Relaxed surfaces of ZrPt (Cmcm)

Miller indices refer to the conventional cell with roughly a = 3.4 Å, b = 10.4 Å, c = 4.3 Å. A slab's termination, or an adsorbate's site, needn't be the most stable one. Unless it was free, the lattice is the bulk crystal's, which may come from another functional.

A (111) slab (6 Pt and 6 Zr atoms), relaxed in RPBE:
12
Lattice="5.5194 0 0 -1.0905 5.4457 0 0 0 21.0746" pbc="T T F"
Pt 1.44 0.006 7.668
Zr 1.385 2.821 7.696
Zr 4.083 0.524 8.257
Pt 4.021 3.297 8.293
Pt 0.371 2.008 10.098
Zr 0.325 4.828 10.287
Zr 3.013 2.61 10.787
Pt 2.967 5.43 10.976
Zr 0.346 1.469 12.818
Pt -0.683 4.141 12.782
Pt 2.989 1.986 13.406
Zr 1.954 4.616 13.379

A (111) slab with O added as an adsorbate (1 O, 6 Pt and 6 Zr atoms), relaxed in RPBE with the first 6 atoms held:
13
Lattice="5.5194 0 0 -1.0905 5.4457 0 0 0 21.0746" pbc="T T F"
Pt 1.44 0.006 6.418
Zr 1.385 2.821 6.446
Zr 4.083 0.524 7.007
Pt 4.021 3.297 7.043
Pt 0.371 2.008 8.848
Zr 0.325 4.828 9.037
Zr 2.977 2.512 9.615
Pt 2.988 5.364 9.652
Pt -0.648 3.943 11.36
Zr 0.189 1.314 11.791
Zr 2.041 4.617 12.133
Pt 2.788 2.116 12.28
O 4.335 0.531 13.077

A (111) slab with O added as an adsorbate (1 O, 6 Pt and 6 Zr atoms), relaxed in RPBE with the first 6 atoms held:
13
Lattice="5.5194 0 0 -1.0905 5.4457 0 0 0 21.0746" pbc="T T F"
Pt 1.44 0.006 6.418
Zr 1.385 2.821 6.446
Zr 4.083 0.524 7.007
Pt 4.021 3.297 7.043
Pt 0.371 2.008 8.848
Zr 0.325 4.828 9.037
Zr 3.005 2.595 9.478
Pt 4.003 0.005 9.686
Pt 4.687 3.996 11.341
Zr 0.303 1.361 11.73
Pt 3.203 1.606 12.109
Zr 1.918 4.273 12.127
O 1.31 2.568 13.059
